Relaxed structures: Fm-3m Au(110) on Ima2 Sr2In2O5(100)

6 cells of Au(110) on 2 of Sr2In2O5(100), with [1-10] along [001]; the film is strained by +0.1% and −1.8% in the plane and +1.5% along its normal. The learned potential PET-MAD placed the film on the substrate, for up to three pairs of terminations. DFT then relaxed up to 6 Å on each side of the interface, with the rest of the substrate held and the rest of the film rigid, and the same atoms of each slab alone.

The interface (Au48In24O60Sr24), relaxed in r2SCAN+rVV10:
156
Lattice="5.8194 0 0 0 12.1175 0 0 0 50.4" pbc="T T F"
O 2.901 3.75 7.359
O 2.901 9.808 7.359
In 2.843 5.621 7.693
In 2.843 11.68 7.693
O 2.644 0.558 9.377
O 2.644 6.617 9.377
O 5.486 2.569 9.569
O 5.486 8.628 9.569
Sr 3.045 2.961 9.752
Sr 3.045 9.02 9.752
Sr 0.003 0.275 10.049
Sr 0.003 6.334 10.049
O 1.442 4.578 11.379
O 4.338 4.659 11.392
O 1.442 10.637 11.379
O 4.338 10.718 11.392
In 5.775 3.071 11.581
In 5.775 9.13 11.581
In 2.863 0.038 11.724
In 2.863 6.096 11.724
O 1.397 1.531 11.929
O 1.397 7.59 11.929
O 4.327 1.492 12.01
O 4.327 7.551 12.01
Sr 2.935 3.174 13.345
Sr 0.026 5.915 13.345
Sr 2.935 9.232 13.345
Sr 0.026 11.973 13.345
O 5.522 3.508 13.839
O 2.612 5.58 13.839
O 5.522 9.567 13.839
O 2.612 11.639 13.839
In 3.099 0.377 15.611
O 5.189 0.711 15.611
O 2.279 2.318 15.611
In 0.189 2.652 15.611
In 3.099 6.436 15.611
O 5.189 6.77 15.611
O 2.279 8.377 15.611
In 0.189 8.711 15.611
O 5.522 3.508 17.382
O 2.612 5.58 17.382
O 5.522 9.567 17.382
O 2.612 11.639 17.382
Sr 2.935 3.174 17.876
Sr 0.026 5.915 17.876
Sr 2.935 9.232 17.876
Sr 0.026 11.973 17.876
O 4.338 1.479 19.307
O 1.429 1.55 19.307
O 4.338 7.538 19.307
O 1.429 7.609 19.307
In 2.86 0 19.574
In 5.77 3.029 19.574
In 2.86 6.059 19.574
In 5.77 9.088 19.574
O 1.429 4.509 19.841
O 4.338 4.579 19.841
O 1.429 10.568 19.841
O 4.338 10.638 19.841
Sr 0.026 0.144 21.272
Sr 2.935 2.885 21.272
Sr 0.026 6.203 21.272
Sr 2.935 8.944 21.272
O 2.612 0.479 21.766
O 5.522 2.551 21.766
O 2.612 6.537 21.766
O 5.522 8.61 21.766
In 0.189 3.407 23.537
O 2.279 3.741 23.537
O 5.189 5.347 23.537
In 3.099 5.682 23.537
In 0.189 9.465 23.537
O 2.279 9.8 23.537
O 5.189 11.406 23.537
In 3.099 11.74 23.537
O 2.612 0.479 25.308
O 5.522 2.551 25.308
O 2.612 6.537 25.308
O 5.522 8.61 25.308
Sr 0.058 0.154 25.775
Sr 2.919 2.871 25.805
Sr 0.027 6.208 25.795
Sr 2.986 8.936 25.788
O 1.519 10.51 27.128
O 1.457 4.41 27.186
O 4.391 4.704 27.245
O 4.428 10.69 27.238
In 5.707 3.056 27.499
In 2.805 6.034 27.484
In 5.809 9.118 27.481
In 2.848 12.087 27.494
O 1.311 1.455 27.723
O 4.194 1.588 27.739
O 1.335 7.524 27.757
O 4.267 7.628 27.78
Sr 5.654 0.01 29.184
Sr 2.71 3 29.303
Sr 5.664 6.039 29.257
Sr 2.903 9.14 29.255
O 2.36 5.499 29.625
O 5.344 3.558 29.682
O 0.449 9.689 29.677
O 3.24 11.574 29.7
O 1.326 1.385 30.768
O 4.082 7.648 30.975
Au 5.646 2.654 31.543
In 2.852 6.108 31.463
In 2.433 11.97 31.534
Au 0.415 10.092 31.651
Au 4.72 0.351 32.879
Au 4.412 8.468 32.922
Au 1.467 4.403 32.992
Au 4.348 4.412 32.982
Au 2.909 10.573 33.968
Au 3.02 2.226 34.185
Au 0.18 2.316 34.3
Au 0.068 6.467 34.289
Au 2.932 6.464 34.279
Au 0.145 10.421 34.271
Au 1.581 8.478 35.649
Au 1.579 0.308 35.699
Au 4.428 8.492 35.701
Au 4.47 0.317 35.771
Au 1.558 4.376 35.823
Au 4.463 4.378 35.815
Au 0.107 2.344 37.205
Au 3.009 2.343 37.19
Au 3.004 6.446 37.19
Au 0.104 6.46 37.195
Au 0.111 10.435 37.191
Au 3.002 10.451 37.177
Au 1.556 0.358 38.677
Au 4.465 0.358 38.677
Au 1.556 4.397 38.677
Au 4.465 4.397 38.677
Au 1.556 8.436 38.677
Au 4.465 8.436 38.677
Au 0.104 2.376 40.121
Au 3.013 2.376 40.121
Au 0.104 6.415 40.121
Au 3.013 6.415 40.121
Au 0.104 10.454 40.121
Au 3.013 10.454 40.121
Au 1.559 0.354 41.701
Au 4.469 0.354 41.701
Au 1.559 4.393 41.701
Au 4.469 4.393 41.701
Au 1.559 8.432 41.701
Au 4.469 8.432 41.701
Au 0.106 2.374 43.004
Au 3.016 2.374 43.004
Au 0.106 6.413 43.004
Au 3.016 6.413 43.004
Au 0.106 10.452 43.004
Au 3.016 10.452 43.004

The strained slab of Fm-3m Au(110) alone (Au48), relaxed in r2SCAN+rVV10:
48
Lattice="5.8194 0 0 0 12.1175 0 0 0 24" pbc="T T F"
Au 1.56 0.366 6.98
Au 4.469 0.367 6.98
Au 1.559 4.404 6.977
Au 4.471 4.402 6.977
Au 1.56 8.448 6.976
Au 4.47 8.448 6.976
Au 0.105 2.386 8.271
Au 3.014 2.387 8.269
Au 0.104 6.426 8.262
Au 3.015 6.425 8.26
Au 0.104 10.466 8.27
Au 3.014 10.465 8.27
Au 1.558 0.368 9.836
Au 4.467 0.368 9.837
Au 1.556 4.411 9.833
Au 4.465 4.41 9.833
Au 1.556 8.444 9.832
Au 4.465 8.444 9.832
Au 0.101 2.39 11.266
Au 3.011 2.39 11.266
Au 0.1 6.428 11.266
Au 3.01 6.428 11.266
Au 0.101 10.465 11.266
Au 3.01 10.465 11.266
Au 1.555 0.369 12.754
Au 4.465 0.369 12.754
Au 1.555 4.408 12.754
Au 4.465 4.408 12.754
Au 1.555 8.447 12.754
Au 4.465 8.447 12.754
Au 0.103 2.387 14.198
Au 3.013 2.387 14.198
Au 0.103 6.426 14.198
Au 3.013 6.426 14.198
Au 0.103 10.465 14.198
Au 3.013 10.465 14.198
Au 1.558 0.365 15.778
Au 4.468 0.365 15.778
Au 1.558 4.404 15.778
Au 4.468 4.404 15.778
Au 1.558 8.444 15.778
Au 4.468 8.444 15.778
Au 0.105 2.385 17.081
Au 3.015 2.385 17.081
Au 0.105 6.424 17.081
Au 3.015 6.424 17.081
Au 0.105 10.464 17.081
Au 3.015 10.464 17.081
